Relaxed surfaces of ZrTi3Cr2Mn6 (P3m1)

Miller indices refer to the conventional cell with roughly a = 5.0 Å, c = 8.1 Å. A slab's termination, or an adsorbate's site, needn't be the most stable one. Unless it was free, the lattice is the bulk crystal's, which may come from another functional.

A (0001) slab (8 Cr, 24 Mn, 12 Ti and 4 Zr atoms, net moment 26.9 μB), relaxed in r2SCAN with the first 22 atoms held:
48
Lattice="5.1166 0 0 0 8.8622 0 0 0 30.5119" pbc="T T F"
Ti 2.558 1.477 11.87
Ti 0 5.908 11.87
Mn 0 1.503 13.281
Mn 1.257 3.68 13.281
Mn 3.86 3.68 13.281
Mn 2.558 5.934 13.281
Mn 1.302 8.111 13.281
Mn 3.815 8.111 13.281
Ti 2.558 1.477 14.746
Ti 0 5.908 14.746
Cr 0 0 15.256
Cr 2.558 4.431 15.256
Zr 0 2.954 15.762
Zr 2.558 7.385 15.762
Mn 1.306 0.754 17.248
Mn 3.81 0.754 17.248
Mn 2.558 2.923 17.248
Mn 1.252 5.185 17.248
Mn 3.865 5.185 17.248
Mn 0 7.354 17.248
Ti 0 2.954 18.715
Ti 2.558 7.385 18.715
Cr 0 0.018 7.445
Zr 0 3.132 8.146
Zr 2.558 7.145 8.105
Mn 1.308 0.762 9.445
Mn 3.808 0.762 9.445
Mn 0 7.328 9.405
Mn 2.558 2.953 9.461
Mn 1.262 5.169 9.552
Mn 3.854 5.169 9.552
Ti 0 2.944 10.95
Ti 2.558 7.397 10.943
Cr 2.558 4.424 11.412
Cr 0 8.854 11.361
Cr 0 0 19.143
Cr 2.558 4.434 19.165
Ti 2.558 1.481 19.635
Ti 0 5.905 19.618
Mn 0 1.491 21.096
Mn 1.254 3.677 21.09
Mn 3.863 3.677 21.09
Mn 2.558 5.944 21.098
Mn 1.293 8.121 21.086
Mn 3.823 8.121 21.086
Ti 2.558 1.441 22.266
Ti 0 5.954 22.254
Cr 2.558 4.441 23.121

A (0001) slab (4 Cr, 12 Mn, 6 Ti and 2 Zr atoms, net moment 13.2 μB), relaxed in r2SCAN with the first 10 atoms held:
24
Lattice="5.1166 0 0 -2.5583 4.4311 0 0 0 30.0062" pbc="T T F"
Mn 0 1.503 12.776
Mn -1.257 3.68 12.776
Mn 1.257 3.68 12.776
Ti 2.558 1.477 14.24
Cr 0 0 14.75
Zr 0 2.954 15.256
Mn 1.306 0.754 16.742
Mn 3.81 0.754 16.742
Mn 2.558 2.923 16.742
Ti 0 2.954 18.21
Zr 0 2.954 7.649
Mn 1.292 0.746 8.959
Mn 3.825 0.746 8.959
Mn 2.558 2.94 8.959
Ti 0 2.954 10.432
Cr 0 0 10.888
Ti 2.558 1.477 11.358
Cr 0 0 18.664
Ti 2.558 1.477 19.11
Mn 0 1.514 20.592
Mn -1.247 3.674 20.592
Mn 1.247 3.674 20.592
Ti 2.558 1.477 21.765
Cr 0 0 22.59

A (10-13) slab (10 Cr, 30 Mn, 15 Ti and 5 Zr atoms, net moment 37.7 μB), relaxed in r2SCAN with the first 20 atoms held:
60
Lattice="5.1166 0 0 2.5583 15.3905 0 0 0 25.9179" pbc="T T F"
Ti 2.558 12.009 10.985
Mn 2.558 0.362 11.489
Cr 5.117 3.886 11.719
Mn 2.558 7.415 11.966
Ti 5.117 11.192 12.516
Mn 3.815 13.805 12.625
Mn 6.418 13.805 12.625
Ti 5.117 1.078 12.767
Cr 2.558 9.674 12.846
Zr 2.558 2.865 12.9
Mn 1.306 5.541 13.059
Mn 3.81 5.541 13.059
Ti 5.117 8.181 13.218
Mn 2.558 11.926 13.722
Cr 2.558 0.059 13.952
Mn 5.117 3.587 14.199
Ti 2.558 7.365 14.749
Mn 3.86 9.978 14.858
Mn 6.373 9.978 14.858
Ti 5.117 12.641 15
Mn 2.558 15.161 7.447
Mn 1.276 6.222 8.101
Mn 3.84 6.222 8.101
Cr 5.117 2.057 8.242
Ti 2.558 3.535 8.271
Ti 5.117 8.81 8.541
Zr 2.558 10.538 8.47
Mn 3.81 13.22 8.606
Mn 6.423 13.22 8.606
Ti 2.558 0.362 8.755
Mn 5.117 4.293 9.246
Cr 2.558 7.768 9.493
Mn 5.117 11.222 9.71
Mn 1.303 2.238 10.349
Mn 3.813 2.238 10.349
Ti 2.558 15.009 10.277
Ti 2.558 4.929 10.536
Cr 5.117 13.472 10.629
Zr 5.117 6.715 10.689
Mn 3.861 9.386 10.851
Mn 6.372 9.386 10.851
Cr 5.117 5.877 15.054
Zr 2.558 14.408 15.137
Mn 1.252 1.73 15.335
Mn 3.865 1.73 15.335
Ti 2.558 4.348 15.463
Mn 5.117 8.15 16.028
Cr 2.558 11.562 16.211
Mn 5.117 15.07 16.418
Ti 5.117 3.644 16.948
Mn 1.318 6.141 17.047
Mn 3.799 6.141 17.047
Ti 2.558 8.796 17.011
Zr 5.117 10.561 17.328
Cr 2.558 1.943 17.448
Ti 5.117 0.551 17.492
Mn 3.844 13.168 17.558
Mn 6.389 13.168 17.558
Mn 2.558 4.228 18.266
Cr 5.117 7.645 18.549

A (10-12) slab (8 Cr, 24 Mn, 12 Ti and 4 Zr atoms, net moment 30.3 μB), relaxed in r2SCAN with the first 18 atoms held:
48
Lattice="5.1166 0 0 0 11.7768 0 0 0 26.4574" pbc="T T F"
Zr 2.558 4.3 11.114
Ti 0 2.52 11.322
Mn 1.257 11.655 11.688
Mn 3.86 11.655 11.688
Ti 2.558 9.069 12.076
Mn 0 5.255 12.252
Cr 2.558 1.744 12.679
Cr 0 7.641 12.688
Mn 0 10.018 13.121
Ti 2.558 6.246 13.336
Mn 1.252 3.624 13.681
Mn 3.865 3.624 13.681
Zr 0 0.966 14.032
Ti 2.558 10.962 14.24
Mn 1.302 8.321 14.606
Mn 3.815 8.321 14.606
Ti 0 5.734 14.995
Mn 2.558 1.921 15.171
Ti 2.558 1.14 7.676
Mn 1.24 10.408 7.816
Mn 3.876 10.408 7.816
Zr 0 7.728 8.223
Ti 2.558 5.914 8.631
Mn 1.287 3.28 8.712
Mn 3.829 3.28 8.712
Ti 0 0.633 9.224
Mn 2.558 8.579 9.263
Cr 0 5.104 9.718
Cr 2.558 10.949 9.801
Mn 2.558 1.576 10.166
Ti 0 9.558 10.419
Mn 1.302 6.979 10.754
Mn 3.814 6.979 10.754
Cr 2.558 4.341 15.576
Cr 0 10.182 15.628
Mn 2.558 6.723 16.102
Ti 0 2.906 16.229
Mn 1.294 0.254 16.61
Mn 3.823 0.254 16.61
Zr 2.558 9.403 16.913
Ti 0 7.563 16.982
Mn 1.254 4.929 17.536
Mn 3.863 4.929 17.536
Ti 2.558 2.415 17.827
Mn 0 9.958 18.171
Cr 2.558 6.883 18.623
Cr 0 0.707 18.663
Mn 0 3.18 18.972

A (01-13) slab (10 Cr, 30 Mn, 15 Ti and 5 Zr atoms, net moment 38.3 μB), relaxed in r2SCAN with the first 19 atoms held:
60
Lattice="5.1166 0 0 -2.5583 15.3905 0 0 0 25.9978" pbc="T T F"
Zr 0 5.336 11.001
Mn 2.558 1.512 11.641
Cr 2.558 13.42 11.799
Mn 0 9.939 11.966
Ti 2.558 6.1 12.622
Mn 1.257 3.459 12.777
Mn 3.86 3.459 12.777
Ti 0 0.823 12.873
Cr 0 7.632 12.926
Ti 0 14.479 12.915
Mn -1.252 11.812 13.059
Mn 1.252 11.812 13.059
Zr 2.558 9.163 13.234
Mn 0 5.339 13.874
Cr 2.558 1.857 14.032
Mn 2.558 13.766 14.199
Ti 0 9.927 14.855
Mn 1.302 7.286 15.01
Mn 3.815 7.286 15.01
Mn 0 2.11 7.481
Mn -1.289 11.087 8.226
Mn 1.289 11.087 8.226
Cr 2.558 15.176 8.328
Ti 0 13.708 8.366
Mn 1.243 4.122 8.584
Mn 3.874 4.122 8.584
Ti 0 6.85 8.639
Ti 2.558 8.572 8.592
Zr 2.558 1.517 8.739
Mn 2.558 12.974 9.403
Cr 0 9.58 9.565
Mn 2.558 6.129 9.68
Ti 0 2.261 10.356
Mn -1.254 15.021 10.497
Mn 1.254 15.021 10.497
Ti 0 12.362 10.649
Cr 2.558 3.814 10.686
Ti 2.558 10.621 10.708
Mn -1.306 7.981 10.861
Mn 1.306 7.981 10.861
Ti 2.558 4.663 15.082
Cr 2.558 11.436 15.144
Ti 0 2.901 15.196
Mn 1.244 0.262 15.32
Mn 3.872 0.262 15.32
Zr 0 13.015 15.499
Mn 2.558 9.108 16.215
Cr 0 5.699 16.271
Mn 2.558 2.274 16.431
Ti 2.558 13.752 16.994
Ti 0 8.425 17.134
Ti 2.558 6.682 17.244
Mn -1.249 11.145 17.224
Mn 1.249 11.145 17.224
Cr 2.558 0.017 17.47
Mn 1.303 4.188 17.571
Mn 3.814 4.188 17.571
Zr 0 1.363 17.664
Mn 0 13.162 18.38
Cr 2.558 9.493 18.656

A (01-12) slab (8 Cr, 24 Mn, 12 Ti and 4 Zr atoms, net moment 30.7 μB), relaxed in r2SCAN with the first 18 atoms held:
48
Lattice="5.1166 0 0 0 11.7768 0 0 0 26.3856" pbc="T T F"
Ti 0 1.858 11.172
Mn 2.558 5.752 11.256
Cr 2.558 3.305 11.761
Cr 0 9.202 11.752
Mn 2.558 0.874 12.257
Zr 0 4.75 12.354
Mn 1.306 7.384 12.684
Mn 3.81 7.384 12.684
Ti 2.558 10.03 13.049
Ti 0 11.741 13.336
Mn 1.257 2.571 13.742
Mn 3.86 2.571 13.742
Ti 2.558 5.193 14.091
Mn 0 9.087 14.174
Cr 2.558 0.76 14.67
Cr 0 6.64 14.68
Mn 0 4.208 15.176
Zr 2.558 8.084 15.272
Ti 0 5.029 7.769
Mn 1.282 7.588 7.825
Mn 3.835 7.588 7.825
Mn 0 2.252 8.349
Ti 2.558 10.122 8.429
Cr 0 11.586 8.683
Cr 2.558 5.835 8.862
Mn 0 9.228 9.334
Zr 2.558 1.452 9.433
Mn 1.239 4.002 9.787
Mn 3.878 4.002 9.787
Ti 0 6.66 10.146
Ti 2.558 8.389 10.429
Mn 1.307 11.027 10.784
Mn 3.81 11.027 10.784
Mn 1.244 10.727 15.616
Mn 3.873 10.727 15.616
Ti 0 1.553 15.997
Ti 2.558 3.316 16.226
Mn 1.316 5.935 16.664
Mn 3.8 5.935 16.664
Ti 0 8.578 16.867
Mn 2.558 0.708 17.083
Cr 0 4.102 17.568
Cr 2.558 10.085 17.676
Mn 2.558 7.701 18.147
Zr 0 11.391 18.149
Mn 1.298 2.377 18.582
Mn 3.819 2.377 18.582
Ti 2.558 4.826 18.693
